Relaxed structures from a DFT study of these cases:
- an O vacancy with 2 N in place of 2 O beside it near the interface of amorphous HfO2 on amorphous In2O3
- an O vacancy near the interface of amorphous HfO2 on amorphous In2O3

They can include metastable forms and reference structures, such as a clean host or a free molecule. Learned potentials proposed many of the starting structures, and made any amorphous part.

A periodic cell (Hf40In52N2O155, charge +2), relaxed in r2SCAN:
249
Lattice="11 0 0 0 11 0 0 0 26.2338" pbc="T T T"
Hf 7.7 8.143 0.195
Hf 5.635 5.442 0.312
O 9.511 7.155 0.256
O 5.82 9.476 0.263
O 10.963 4.591 0.425
In 1.82 5.677 0.488
O 3.926 6.41 0.483
O 1.02 0.842 0.6
In 9.806 0.243 0.668
O 7.693 0.913 0.772
O 2.679 3.685 1.009
O 2.757 9.674 1.126
In 4.274 8.27 1.33
In 5.683 0.351 1.401
In 0.719 2.919 1.427
O 3.737 1.284 1.607
O 6.513 7.159 1.608
O 8.655 9.372 1.634
O 9.859 2.018 1.938
In 10.728 8.306 1.855
In 7.869 2.877 2.048
O 1.509 7.192 2.029
O 5.569 4.597 2.111
In 2.081 0.155 2.461
O 6.058 2.013 2.675
In 4.166 3.074 2.699
O 0.93 4.727 2.957
O 0.186 10.142 3.044
O 8.149 4.697 3.204
O 5.59 10.181 3.239
O 1.302 1.95 3.325
In 7.475 9.239 3.289
O 4.284 7.448 3.353
In 6.268 6.051 3.462
In 10.089 5.366 3.616
In 2.341 6.408 3.739
O 9.988 7.468 3.708
In 10.235 1.491 3.978
O 8.201 2.003 4.112
O 3.469 4.521 4.163
O 7.074 7.654 4.468
O 2.651 10.557 4.513
In 6.302 0.95 4.605
O 4.305 2.012 4.671
In 1.558 3.589 4.67
In 4.228 9.04 4.8
O 10.374 3.467 4.937
O 7.883 10.432 4.943
In 0.754 9.566 5.002
O 2.223 8.027 5.193
In 8.1 3.746 5.316
O 6.284 5.096 5.428
O 1.286 5.577 5.604
In 8.856 7.587 5.579
O 10.704 0.475 5.713
O 9.165 5.566 5.726
In 4.736 3.716 5.839
In 3.194 0.86 6.142
O 5.077 10.67 6.134
O 6.657 2.456 6.241
O 1.843 2.567 6.46
O 10.325 8.875 6.458
O 4.559 7.909 6.634
In 8.981 10.57 6.662
In 10.738 4.847 6.898
In 2.59 6.752 6.922
In 5.934 6.337 7.231
O 7.548 7.891 7.19
O 4.065 5.193 7.255
O 4.205 2.332 7.511
In 0.317 1.616 7.557
O 1.868 10.902 7.622
O 9.807 3.14 7.738
In 5.697 9.376 7.829
In 6.045 1.466 7.967
O 7.401 10.811 8.087
O 1.398 4.931 8.251
O 10.112 0.11 8.411
O 1.488 7.649 8.42
In 2.957 3.653 8.534
In 0.402 9.381 8.546
O 9.777 5.915 8.63
O 7.128 5.155 8.676
O 4.713 10.943 9.009
In 8.154 7.231 9.112
O 5.901 7.711 9.107
O 1.53 2.161 9.377
In 8.976 3.977 9.486
In 2.705 0.35 9.585
O 9.601 8.805 9.64
In 0.597 6.162 9.659
O 6.488 2.301 9.813
In 8.631 10.847 9.971
O 3.943 4.276 10.217
In 5.981 4.356 10.265
O 1.4 9.964 10.402
O 9.432 1.946 10.584
In 5.511 0.745 10.943
O 10.556 4.568 10.903
O 6.67 9.984 10.88
In 0.485 2.695 11.111
O 7.938 7.363 11.217
In 5.638 7.99 11.165
O 7.873 4.274 11.333
O 3.545 7.402 11.265
O 3.541 1.101 11.386
O 0.571 7.176 11.433
O 5.757 5.9 11.726
In 9.748 8.321 11.769
In 2.041 8.665 11.892
O 9.052 10.326 12.003
In 3.684 5.421 12.054
O 1.819 4.357 12.156
In 8.219 2.483 12.322
O 6.68 1.141 12.59
In 7.663 5.909 12.741
In 0.212 5.55 12.808
O 0.991 1.698 12.88
O 4.689 3.688 13.047
In 3.128 2.325 13.067
O 5.846 8.607 13.2
In 7.191 10.181 13.172
O 0.217 9.129 13.274
O 9.559 6.777 13.356
In 10.319 0.039 13.521
O 3.16 9.036 13.593
N 9.438 1.905 13.946
O 7.291 3.621 14.11
O 4.04 6.065 14.221
O 3.72 0.937 14.569
O 6.765 6.096 14.601
O 0.873 6.438 14.613
O 8.834 9.384 14.647
N 2.267 3.612 14.695
Hf 5.514 4.361 14.737
Hf 0.362 2.563 14.837
Hf 4.574 8.102 14.768
In 2.266 10.416 14.829
O 6.875 0.308 15.129
Hf 10.489 8.052 15.09
O 0.538 0.476 15.289
Hf 7.898 2.111 15.414
O 10.284 4.14 15.406
Hf 2.425 5.605 15.566
O 1.225 8.782 15.726
O 3.362 3.649 15.758
O 6.254 8.485 15.856
O 3.867 9.748 16.13
Hf 4.899 0.636 16.208
O 5.852 2.639 16.159
O 9.26 6.661 16.232
O 3.413 7.205 16.383
O 9.091 0.867 16.533
Hf 7.171 6.85 16.485
Hf 8.059 10.073 16.503
O 5.657 5.348 16.675
O 0.753 2.377 16.806
O 10.084 9.486 16.945
O 8.139 3.398 17.056
Hf 9.566 4.806 17.104
O 1.788 5.034 17.384
Hf 2.306 8.54 17.424
Hf 10.979 0.616 17.5
O 6.256 10.751 17.493
O 3.624 1.195 17.642
Hf 2.491 3.039 17.772
O 7.875 8.38 17.776
Hf 6.3 3.979 17.913
O 1.552 10.398 17.905
O 0.671 7.467 18.101
O 7.665 5.614 18.195
O 4.379 3.552 18.443
O 10.609 4.472 18.75
Hf 9.945 8.601 18.825
O 8.48 10.404 18.821
O 1.458 1.624 19.058
O 10.011 1.592 19.053
Hf 6.571 9.686 19.141
O 3.174 9.017 19.241
Hf 2.918 0.138 19.419
Hf 1.199 5.821 19.37
O 5.846 7.84 19.363
O 3.155 6.224 19.589
O 2.108 3.869 19.658
O 9.062 7.178 19.896
O 4.958 10.712 19.915
O 6.177 4.424 19.999
Hf 0.182 2.942 20.15
Hf 7.163 6.372 20.161
O 10.533 9.917 20.209
Hf 8.907 0.61 20.454
Hf 4.123 3.723 20.47
Hf 4.043 7.628 20.518
O 7.194 1.81 20.59
O 0.499 7.427 20.615
O 3.718 1.743 20.708
O 7.179 10.263 21.062
O 0.268 4.912 21.175
O 1.946 10.754 21.242
O 8.413 5.141 21.302
O 9.549 2.502 21.372
Hf 5.597 0.808 21.519
O 5.5 6.565 21.461
Hf 0.86 9.09 21.719
Hf 9.893 6.536 21.835
Hf 7.452 3.492 21.852
O 1.059 2.459 22.005
O 3.187 4.692 21.964
O 7.789 7.611 21.975
O 2.792 8.06 22.031
O 5.369 2.889 22.127
O 9.329 0.12 22.385
O 10.017 8.529 22.618
O 4.249 10.977 22.741
Hf 2.437 1.074 22.855
Hf 8.034 9.559 22.885
Hf 1.312 4.443 23.012
O 6.469 4.775 23.231
O 0.662 6.47 23.181
Hf 10.212 1.79 23.319
Hf 6.48 6.801 23.344
O 6.786 0.33 23.544
O 8.203 2.784 23.545
Hf 4.439 4.396 23.596
O 6.14 8.837 23.618
O 2.977 2.828 23.82
O 1.164 9.051 23.803
O 0.796 0.608 23.872
O 9.223 6.287 23.886
O 4.545 6.441 23.898
O 10.748 3.668 24.013
Hf 2.627 7.319 23.991
O 2.489 5.233 24.504
Hf 5.022 10.315 24.532
Hf 10.47 7.883 24.667
O 8.578 9.012 24.785
O 3.124 0.431 24.884
O 3.524 8.91 24.93
O 9.341 1.137 25.06
Hf 7.408 1.772 25.117
In 9.385 4.762 25.33
O 6.887 6.57 25.381
O 4.96 3.871 25.497
O 5.463 1.13 25.599
O 1.273 7.386 25.591
Hf 1.764 10.089 25.56
In 3.52 2.252 25.882
O 7.779 3.662 26.218
O 10.859 9.502 26.23

A periodic cell (Hf40In52N2O155, charge +2), relaxed in r2SCAN:
249
Lattice="11 0 0 0 11 0 0 0 26.2338" pbc="T T T"
O 7.774 3.707 0.006
O 10.88 9.5 0.005
Hf 7.716 8.154 0.196
Hf 5.697 5.408 0.324
O 9.53 7.148 0.254
O 5.844 9.465 0.262
O 10.993 4.595 0.451
In 1.86 5.677 0.481
O 3.981 6.379 0.49
In 9.818 0.239 0.64
O 1.05 0.823 0.594
O 7.708 0.915 0.755
O 2.708 3.677 1.011
O 2.795 9.647 1.131
In 4.314 8.242 1.328
In 5.702 0.334 1.396
In 0.753 2.907 1.432
O 3.754 1.266 1.604
O 6.565 7.151 1.628
O 8.688 9.37 1.632
O 9.892 2 1.915
In 10.756 8.289 1.862
In 7.898 2.856 2.045
O 1.535 7.165 2.039
O 5.6 4.569 2.124
In 2.111 0.127 2.461
O 6.082 1.993 2.66
In 4.188 3.049 2.703
O 0.98 4.69 2.974
O 0.231 10.1 3.067
O 8.187 4.666 3.212
O 5.626 10.139 3.215
O 1.33 1.917 3.32
O 4.317 7.4 3.341
In 7.503 9.18 3.278
In 6.296 6.019 3.467
In 10.135 5.311 3.62
In 2.371 6.365 3.743
O 9.992 7.409 3.683
In 10.265 1.428 3.948
O 8.237 1.95 4.076
O 3.497 4.485 4.182
O 7.087 7.62 4.487
O 2.713 10.497 4.479
In 6.345 0.905 4.562
O 4.34 1.971 4.652
In 1.579 3.542 4.691
In 4.279 8.984 4.782
O 10.396 3.405 4.92
O 7.934 10.384 4.917
In 0.831 9.535 5.033
O 2.275 7.971 5.207
In 8.157 3.696 5.298
O 6.325 5.043 5.412
In 8.902 7.526 5.549
O 1.31 5.527 5.623
O 10.728 0.408 5.683
In 4.767 3.669 5.834
O 9.218 5.51 5.761
In 3.245 0.794 6.106
O 5.148 10.623 6.093
O 6.698 2.42 6.184
O 1.881 2.465 6.44
O 10.382 8.791 6.454
O 4.622 7.84 6.602
In 9.026 10.485 6.641
In 2.651 6.672 6.929
In 10.783 4.821 6.962
In 6.003 6.274 7.194
O 7.63 7.81 7.18
O 4.143 5.125 7.296
In 0.351 1.511 7.512
O 4.25 2.249 7.477
O 1.889 10.756 7.511
O 9.87 3.063 7.744
In 6.098 1.363 7.849
In 5.774 9.274 7.779
O 7.433 10.719 8.039
O 1.493 4.787 8.228
O 10.155 0.009 8.386
O 1.547 7.512 8.453
In 0.371 9.199 8.529
In 3.018 3.508 8.579
O 7.232 5.078 8.616
O 9.928 5.814 8.765
O 4.717 10.826 8.885
In 8.232 7.102 9.096
O 5.98 7.615 9.072
O 1.549 1.986 9.359
In 2.703 0.151 9.469
In 9.035 3.892 9.479
O 9.533 8.768 9.626
O 6.561 2.209 9.687
In 0.877 5.936 9.788
In 8.631 10.734 9.951
In 6.043 4.286 10.155
O 4.055 4.002 10.272
O 1.343 9.88 10.346
O 9.339 1.715 10.589
In 5.52 0.664 10.727
O 6.692 9.948 10.806
O 10.55 4.229 10.976
In 0.369 2.3 11.051
In 5.734 7.972 11.128
O 7.937 7.227 11.217
O 3.649 7.51 11.19
O 3.558 0.852 11.286
O 7.867 4.154 11.286
O 0.447 7.2 11.351
O 1.9 5.004 11.555
O 5.809 5.843 11.647
In 9.68 8.239 11.747
In 2.012 8.59 11.837
In 3.796 5.507 11.99
O 8.899 10.187 12.123
In 8.102 2.361 12.288
O 6.399 1.195 12.523
In 0.22 5.407 12.655
O 0.899 1.067 12.813
In 7.655 5.742 12.759
In 3.43 2.12 12.897
N 1.329 2.604 13.023
O 4.541 3.784 13.135
O 5.824 8.645 13.185
In 7.019 10.298 13.173
O 9.578 6.588 13.332
O 0.161 8.954 13.259
O 3.085 8.997 13.574
In 10.119 10.741 13.732
N 9.312 1.708 13.867
O 7.238 3.636 14.051
O 4.063 6.166 14.222
O 3.702 0.93 14.555
O 0.887 6.034 14.562
O 6.788 6.105 14.611
Hf 0.099 2.351 14.724
Hf 5.439 4.41 14.816
Hf 4.581 8.155 14.762
In 2.204 10.389 14.776
Hf 10.527 7.732 14.945
O 8.996 9.214 14.92
O 6.984 0.353 15.111
O 0.481 0.371 15.32
Hf 7.944 2.268 15.463
O 9.852 3.756 15.504
Hf 2.545 5.707 15.664
O 1.15 8.59 15.715
O 3.418 3.925 15.779
O 6.221 8.489 15.881
O 5.862 2.678 16.129
O 3.821 9.787 16.077
Hf 4.923 0.67 16.195
O 9.321 6.549 16.23
O 9.189 1.01 16.51
Hf 7.216 6.916 16.474
O 3.484 7.268 16.462
O 0.919 2.433 16.602
Hf 8.189 10.193 16.609
O 5.699 5.431 16.71
Hf 9.469 4.738 17.21
O 8.045 3.323 17.298
O 10.194 9.826 17.284
O 1.747 5.138 17.409
Hf 2.307 8.61 17.427
O 6.246 10.743 17.439
Hf 0.079 0.711 17.53
O 3.692 1.275 17.611
Hf 2.54 3.15 17.66
O 8.017 8.434 17.75
O 1.69 10.49 17.834
Hf 6.272 4.054 17.981
O 7.702 5.66 18.214
O 0.703 7.549 18.177
O 4.385 3.583 18.483
O 10.618 4.483 18.77
Hf 10.027 8.64 18.908
O 8.35 10.559 18.855
O 1.485 1.693 18.98
O 10.049 1.625 19.081
Hf 6.535 9.75 19.146
O 3.226 9.075 19.227
O 5.88 7.874 19.342
Hf 2.956 0.211 19.398
Hf 1.207 5.866 19.399
O 2.117 3.916 19.632
O 3.157 6.268 19.614
O 9.065 7.216 19.937
O 4.976 10.825 19.892
O 6.161 4.498 20.04
Hf 0.22 2.974 20.156
Hf 7.177 6.433 20.192
O 10.5 9.986 20.288
Hf 8.899 0.672 20.468
Hf 4.095 3.754 20.49
Hf 4.052 7.682 20.519
O 7.19 1.867 20.624
O 0.487 7.502 20.64
O 3.689 1.785 20.753
O 7.139 10.287 21.1
O 0.283 4.96 21.182
O 1.956 10.795 21.205
O 8.425 5.178 21.318
O 9.565 2.551 21.383
O 5.509 6.654 21.475
Hf 5.611 0.852 21.553
Hf 0.867 9.153 21.757
Hf 7.453 3.541 21.872
Hf 9.896 6.577 21.858
O 1.081 2.509 22.004
O 3.184 4.738 21.981
O 7.805 7.64 22.007
O 2.798 8.107 22.028
O 5.363 2.924 22.153
O 9.296 0.174 22.409
O 10.024 8.572 22.653
O 4.253 10.978 22.735
Hf 2.45 1.102 22.841
Hf 8.044 9.593 22.897
Hf 1.315 4.475 23.026
O 6.464 4.82 23.231
O 0.681 6.504 23.192
Hf 10.217 1.829 23.318
Hf 6.473 6.842 23.362
O 6.778 0.376 23.556
O 8.202 2.829 23.56
Hf 4.441 4.418 23.609
O 6.157 8.871 23.641
O 0.792 0.624 23.816
O 2.985 2.845 23.828
O 1.187 9.074 23.821
O 9.249 6.31 23.903
O 4.541 6.469 23.894
O 10.758 3.7 24.031
Hf 2.635 7.34 23.986
O 2.498 5.25 24.521
Hf 5.024 10.333 24.534
Hf 10.487 7.904 24.682
O 8.594 9.044 24.805
O 3.12 0.439 24.874
O 3.547 8.917 24.934
O 9.35 1.179 25.061
Hf 7.409 1.798 25.117
In 9.408 4.801 25.367
O 6.899 6.584 25.387
O 4.989 3.866 25.493
O 5.465 1.135 25.611
O 1.303 7.407 25.605
Hf 1.795 10.081 25.587
In 3.535 2.249 25.883

A periodic cell (Hf40In52N2O155, charge +3, net moment 1 μB), relaxed in r2SCAN:
249
Lattice="11 0 0 0 11 0 0 0 26.2338" pbc="T T T"
O 10.874 9.467 0.003
Hf 7.71 8.135 0.163
O 5.853 9.472 0.247
Hf 5.633 5.416 0.307
O 9.517 7.146 0.279
O 10.963 4.545 0.449
In 1.859 5.583 0.406
O 3.924 6.377 0.546
In 9.785 0.194 0.626
O 1.044 0.768 0.58
O 7.703 0.898 0.743
O 2.683 3.622 0.986
O 2.714 9.523 1.194
In 0.726 2.803 1.289
In 4.377 8.256 1.339
In 5.719 0.33 1.386
O 3.757 1.224 1.587
O 6.499 7.192 1.629
O 8.646 9.37 1.626
O 9.872 1.966 1.898
In 10.652 8.321 1.86
In 7.888 2.857 2.032
O 5.591 4.558 2.102
O 1.426 7.055 2.053
In 2.106 0.117 2.456
O 6.088 1.975 2.671
In 4.188 3.021 2.681
O 1.013 4.948 2.925
O 0.21 10.114 3.045
O 1.331 1.996 3.238
O 8.159 4.683 3.181
O 5.576 10.12 3.196
In 7.454 9.174 3.272
O 4.298 7.423 3.369
In 6.296 6.007 3.454
In 10.086 5.356 3.586
O 9.966 7.451 3.69
In 2.447 6.401 3.81
In 10.267 1.478 3.93
O 8.24 2.005 4.111
O 3.502 4.478 4.143
O 7.077 7.609 4.483
O 2.661 10.539 4.489
In 6.325 0.916 4.59
O 4.32 1.977 4.648
In 1.603 3.577 4.64
O 10.454 3.491 4.796
In 4.255 9.026 4.809
O 7.897 10.409 4.886
In 0.781 9.56 5.018
O 2.246 8.016 5.213
In 8.115 3.723 5.324
O 6.305 5.048 5.412
O 1.355 5.537 5.62
In 8.868 7.546 5.578
O 10.701 0.458 5.67
O 9.206 5.521 5.719
In 4.757 3.666 5.835
In 3.217 0.82 6.125
O 5.102 10.627 6.1
O 6.667 2.416 6.222
O 1.844 2.507 6.412
O 10.333 8.844 6.434
O 4.586 7.862 6.629
In 8.982 10.543 6.619
In 10.787 4.812 6.887
In 2.643 6.716 6.95
In 5.958 6.276 7.221
O 7.58 7.83 7.195
O 4.096 5.135 7.252
In 0.328 1.544 7.52
O 4.211 2.274 7.491
O 1.853 10.817 7.549
O 9.822 3.085 7.656
In 5.742 9.295 7.844
In 6.056 1.401 7.933
O 7.405 10.755 8.023
O 1.436 4.851 8.242
O 10.11 0.038 8.384
O 1.486 7.575 8.414
In 0.377 9.295 8.519
In 2.978 3.572 8.553
O 7.178 5.056 8.621
O 9.819 5.822 8.643
O 4.685 10.857 8.919
In 8.174 7.124 9.107
O 5.917 7.581 9.084
O 1.519 2.06 9.346
In 2.687 0.236 9.516
In 9.022 3.885 9.452
O 9.607 8.713 9.637
In 0.646 6.064 9.662
O 6.472 2.207 9.795
In 8.618 10.718 9.956
O 3.987 4.219 10.204
In 6.021 4.287 10.208
O 1.376 9.883 10.37
O 9.384 1.809 10.55
O 6.689 9.874 10.677
In 5.498 0.583 10.847
O 10.653 4.401 10.89
In 0.399 2.453 11.078
O 7.962 7.219 11.212
In 5.72 7.921 11.153
O 3.538 0.986 11.298
O 7.913 4.167 11.274
O 3.605 7.394 11.256
O 0.61 7.052 11.436
O 5.816 5.812 11.704
In 9.742 8.199 11.756
In 2.042 8.602 11.877
In 3.774 5.43 12.043
O 8.957 10.188 12.037
O 2.013 4.271 12.086
In 8.089 2.358 12.277
O 6.553 1.022 12.541
In 0.269 5.399 12.781
In 7.693 5.738 12.773
O 1.067 1.706 12.893
In 3.16 2.258 12.916
O 4.604 3.672 13.123
O 5.833 8.63 13.161
O 0.179 9.007 13.215
O 9.592 6.63 13.341
In 7.17 10.174 13.299
O 3.13 9.069 13.565
In 10.202 10.843 13.614
N 9.375 1.775 13.826
O 7.256 3.614 14.028
O 4.078 6.103 14.204
N 1.358 4.135 14.274
O 3.657 1.055 14.571
O 6.81 6.075 14.616
O 0.935 6.465 14.562
Hf 0.131 2.477 14.74
O 8.889 9.35 14.75
Hf 5.447 4.374 14.806
Hf 4.562 8.142 14.756
In 2.272 10.45 14.823
Hf 10.521 7.897 15.018
O 6.977 0.397 15.141
O 0.514 0.43 15.218
Hf 7.99 2.312 15.485
O 9.761 3.751 15.567
Hf 2.51 5.576 15.572
O 1.158 8.775 15.717
O 6.239 8.491 15.825
O 3.552 3.868 15.872
O 3.906 9.805 16.045
Hf 4.95 0.694 16.16
O 5.927 2.692 16.153
O 9.322 6.604 16.24
O 3.397 7.26 16.353
O 9.198 0.99 16.503
Hf 7.202 6.904 16.457
O 0.907 2.397 16.639
Hf 8.151 10.214 16.567
O 5.709 5.437 16.717
O 10.163 9.723 17.123
Hf 9.452 4.778 17.253
O 8.066 3.316 17.366
O 1.744 5.1 17.367
Hf 2.277 8.553 17.411
Hf 0.082 0.68 17.482
O 6.259 10.76 17.455
O 3.71 1.241 17.609
Hf 2.579 3.122 17.648
O 7.962 8.441 17.736
O 1.677 10.459 17.813
Hf 6.277 4.048 17.976
O 0.668 7.522 18.147
O 7.705 5.668 18.221
O 4.414 3.525 18.511
O 10.626 4.463 18.782
Hf 9.962 8.645 18.842
O 8.414 10.497 18.837
O 1.506 1.656 18.984
O 10.075 1.576 19.062
Hf 6.559 9.719 19.123
O 3.207 9.043 19.206
O 5.88 7.852 19.346
Hf 2.963 0.176 19.367
Hf 1.219 5.836 19.377
O 2.136 3.895 19.622
O 3.166 6.257 19.584
O 9.08 7.204 19.922
O 4.98 10.762 19.897
Hf 0.244 2.933 20.13
O 6.177 4.481 20.055
Hf 7.181 6.415 20.197
O 10.52 9.933 20.25
Hf 8.924 0.638 20.453
Hf 4.111 3.708 20.492
Hf 4.055 7.667 20.5
O 7.207 1.825 20.615
O 0.53 7.438 20.653
O 3.705 1.739 20.758
O 7.169 10.251 21.079
O 0.301 4.92 21.184
O 1.968 10.752 21.2
O 8.446 5.15 21.305
O 9.585 2.511 21.366
Hf 5.621 0.811 21.532
O 5.509 6.643 21.49
Hf 0.876 9.11 21.732
Hf 7.473 3.509 21.846
Hf 9.918 6.543 21.837
O 1.097 2.468 21.994
O 3.203 4.715 21.983
O 7.82 7.605 22.003
O 2.82 8.071 22.04
O 5.384 2.886 22.148
O 9.323 0.131 22.392
O 10.041 8.531 22.645
O 4.27 10.945 22.735
Hf 2.463 1.053 22.82
Hf 8.059 9.558 22.877
Hf 1.328 4.435 23
O 6.484 4.783 23.225
O 0.683 6.46 23.214
Hf 10.242 1.784 23.295
Hf 6.487 6.804 23.356
O 6.799 0.334 23.545
O 8.232 2.812 23.55
Hf 4.464 4.374 23.594
O 6.178 8.832 23.655
O 0.81 0.58 23.809
O 3.014 2.796 23.814
O 1.195 9.021 23.826
O 9.248 6.273 23.907
O 4.563 6.42 23.941
O 10.793 3.645 24.034
Hf 2.652 7.303 23.984
O 2.506 5.207 24.516
Hf 5.038 10.303 24.523
Hf 10.493 7.855 24.676
O 8.611 9.014 24.795
O 3.127 0.379 24.889
O 9.365 1.145 25.048
O 3.558 8.873 24.957
Hf 7.426 1.764 25.089
In 9.392 4.715 25.309
O 6.898 6.548 25.402
O 4.975 3.851 25.5
O 5.474 1.12 25.588
O 1.31 7.366 25.628
Hf 1.8 10.018 25.58
In 3.556 2.207 25.854
O 7.786 3.649 26.22

A periodic cell (Hf40In52N2O155, charge +3, net moment 1 μB), relaxed in r2SCAN:
249
Lattice="11 0 0 0 11 0 0 0 26.2338" pbc="T T T"
O 7.79 3.734 0.009
O 10.892 9.506 0.026
Hf 7.716 8.193 0.156
O 5.88 9.512 0.243
Hf 5.671 5.442 0.317
O 9.527 7.165 0.258
In 1.894 5.634 0.417
O 10.998 4.596 0.478
In 9.802 0.239 0.624
O 1.069 0.798 0.609
O 3.966 6.423 0.556
O 7.721 0.946 0.751
O 2.709 3.667 1.002
O 2.751 9.55 1.22
In 0.758 2.845 1.315
In 5.74 0.362 1.395
In 4.425 8.293 1.383
O 3.775 1.257 1.6
O 8.675 9.399 1.621
O 6.542 7.248 1.661
O 9.903 2.004 1.902
In 10.669 8.35 1.876
In 7.912 2.881 2.04
O 5.613 4.586 2.113
O 1.44 7.067 2.085
In 2.139 0.142 2.487
O 6.113 1.997 2.689
In 4.211 3.041 2.701
O 1.04 4.953 2.966
O 0.247 10.127 3.079
O 8.184 4.698 3.2
O 5.588 10.1 3.163
O 1.359 2.019 3.262
In 7.466 9.149 3.252
O 4.322 7.419 3.395
In 6.315 6.023 3.47
In 10.113 5.364 3.606
O 9.948 7.455 3.678
In 2.47 6.408 3.846
In 10.296 1.482 3.929
O 8.275 2.014 4.103
O 3.526 4.481 4.169
O 7.077 7.623 4.516
O 2.704 10.544 4.508
In 6.366 0.911 4.591
O 4.349 1.972 4.65
In 1.63 3.58 4.688
O 10.479 3.491 4.838
In 4.299 9.023 4.836
O 7.961 10.414 4.826
In 0.833 9.583 5.058
O 2.271 8.023 5.247
In 8.155 3.727 5.323
O 6.335 5.05 5.418
In 8.887 7.557 5.579
O 10.746 0.479 5.677
O 1.394 5.547 5.659
O 9.233 5.532 5.739
In 4.807 3.653 5.832
O 5.163 10.624 6.081
In 3.281 0.798 6.154
O 6.726 2.417 6.222
O 10.366 8.834 6.444
O 1.902 2.497 6.455
O 4.608 7.869 6.645
In 9.029 10.549 6.576
In 10.819 4.86 6.931
In 2.667 6.744 7.002
In 5.97 6.26 7.204
O 7.597 7.835 7.203
O 4.108 5.12 7.259
In 0.358 1.528 7.544
O 4.302 2.261 7.469
O 1.865 10.769 7.55
O 9.88 3.103 7.746
In 6.12 1.367 7.923
In 5.813 9.263 7.909
O 7.456 10.747 7.933
O 1.441 4.826 8.282
O 10.136 0.013 8.373
In 2.995 3.539 8.468
O 1.55 7.553 8.531
O 7.172 4.955 8.591
O 9.893 5.93 8.642
In 0.367 9.231 8.571
O 4.663 10.837 8.855
O 5.881 7.433 9.029
In 8.206 7.176 9.098
O 1.603 2.024 9.319
In 8.986 4.089 9.384
In 2.668 0.159 9.523
O 9.607 8.71 9.7
O 6.664 1.972 9.849
In 0.764 5.979 9.83
In 8.658 10.644 9.926
O 4.044 3.822 10.208
In 6.03 4.112 10.163
O 6.731 9.678 10.294
O 1.293 9.908 10.474
In 5.56 0.31 10.795
O 10.375 4.432 10.912
O 9.767 1.374 10.962
In 0.608 2.797 10.977
In 5.723 7.782 11.084
O 7.888 7.1 11.166
O 7.84 3.988 11.266
O 3.597 7.341 11.269
O 3.6 0.602 11.354
O 1.764 4.702 11.429
O 0.478 7.142 11.497
O 5.743 5.661 11.626
In 3.689 5.267 11.891
In 9.603 8.134 11.867
In 2.022 8.541 11.906
In 8.045 2.133 12.094
O 8.83 10.125 12.109
O 6.507 0.853 12.532
O 1.164 1.83 12.729
In 10.589 0.145 12.781
In 7.587 5.601 12.784
In 3.327 1.941 12.869
In 0.18 5.486 12.882
O 5.798 8.711 12.981
O 4.467 3.57 13.099
O 9.403 6.546 13.334
O 0.065 9.078 13.265
In 7.204 10.112 13.527
O 3.119 8.94 13.623
N 9.295 1.829 13.807
O 7.197 3.766 14.117
O 3.836 5.92 14.054
N 1.184 4.144 14.172
O 6.389 6.305 14.426
Hf 4.646 7.816 14.472
O 3.744 0.934 14.595
O 0.719 6.609 14.719
O 0.483 0.413 14.754
Hf 0.146 2.458 14.777
Hf 5.263 4.378 14.806
In 2.289 10.403 14.814
O 8.597 9.167 14.916
O 6.999 0.504 15.198
Hf 10.495 8.175 15.16
Hf 7.935 2.415 15.516
Hf 2.305 5.614 15.518
O 9.776 3.743 15.621
O 5.956 8.519 15.774
O 1.19 8.941 15.816
O 3.462 3.912 15.877
O 5.865 2.742 16.187
O 9.218 6.659 16.222
O 3.335 7.254 16.186
Hf 4.901 0.689 16.287
Hf 7.149 7.053 16.375
O 3.707 9.984 16.392
O 9.281 1.067 16.453
O 0.998 2.209 16.585
O 5.724 5.489 16.625
Hf 8.166 10.306 16.604
O 10.119 9.658 17.07
Hf 9.409 4.878 17.244
O 1.633 5.084 17.346
O 8.033 3.386 17.381
Hf 2.435 8.643 17.384
O 6.295 10.864 17.507
Hf 0.034 0.727 17.61
O 3.671 1.337 17.704
Hf 2.556 3.181 17.666
O 7.756 8.534 17.688
Hf 6.241 4.138 17.947
O 0.71 7.552 18.105
O 1.494 10.417 18.078
O 7.639 5.77 18.188
O 4.369 3.66 18.498
O 10.564 4.547 18.797
O 8.485 10.523 18.848
Hf 10.116 8.695 18.913
O 1.453 1.742 19.018
O 10.026 1.676 19.086
Hf 6.589 9.766 19.144
Hf 1.199 5.911 19.335
O 3.243 9.099 19.254
Hf 2.933 0.232 19.409
O 5.853 7.933 19.411
O 3.153 6.322 19.549
O 2.11 3.974 19.631
O 9.058 7.32 19.881
O 4.985 10.842 19.894
O 6.17 4.542 20.036
Hf 0.215 3.038 20.156
Hf 7.169 6.479 20.169
O 10.538 10.042 20.312
Hf 8.911 0.697 20.493
Hf 4.095 3.798 20.49
Hf 4.042 7.703 20.521
O 7.206 1.894 20.632
O 0.481 7.567 20.599
O 3.692 1.823 20.761
O 7.184 10.333 21.086
O 0.287 5.027 21.184
O 1.977 10.827 21.25
O 8.435 5.237 21.294
O 9.573 2.591 21.387
Hf 5.597 0.895 21.509
O 5.511 6.66 21.497
Hf 9.897 6.638 21.836
Hf 0.889 9.189 21.772
Hf 7.468 3.586 21.85
O 1.089 2.567 22.014
O 3.191 4.794 21.988
O 7.822 7.683 21.996
O 5.375 2.975 22.134
O 2.8 8.128 22.052
O 9.315 0.216 22.427
O 10.043 8.613 22.659
O 4.284 0.036 22.754
Hf 2.459 1.138 22.852
Hf 8.057 9.632 22.899
Hf 1.312 4.53 23.003
O 0.681 6.561 23.203
Hf 10.238 1.88 23.317
O 6.493 4.838 23.251
Hf 6.498 6.858 23.347
O 8.212 2.86 23.547
O 6.819 0.379 23.59
Hf 4.464 4.443 23.594
O 6.185 8.886 23.659
O 0.802 0.674 23.822
O 3.029 2.867 23.834
O 9.246 6.35 23.897
O 4.567 6.488 23.934
O 1.203 9.102 23.855
O 10.773 3.754 24.043
Hf 2.665 7.372 24.001
O 2.503 5.279 24.519
Hf 5.053 10.367 24.53
Hf 10.507 7.924 24.681
O 8.632 9.089 24.812
O 3.128 0.436 24.905
O 3.576 8.935 24.963
O 9.381 1.24 25.076
Hf 7.433 1.828 25.1
In 9.408 4.837 25.369
O 6.901 6.607 25.407
O 4.985 3.908 25.498
O 5.483 1.177 25.61
O 1.326 7.423 25.642
Hf 1.829 10.062 25.626
In 3.575 2.259 25.87
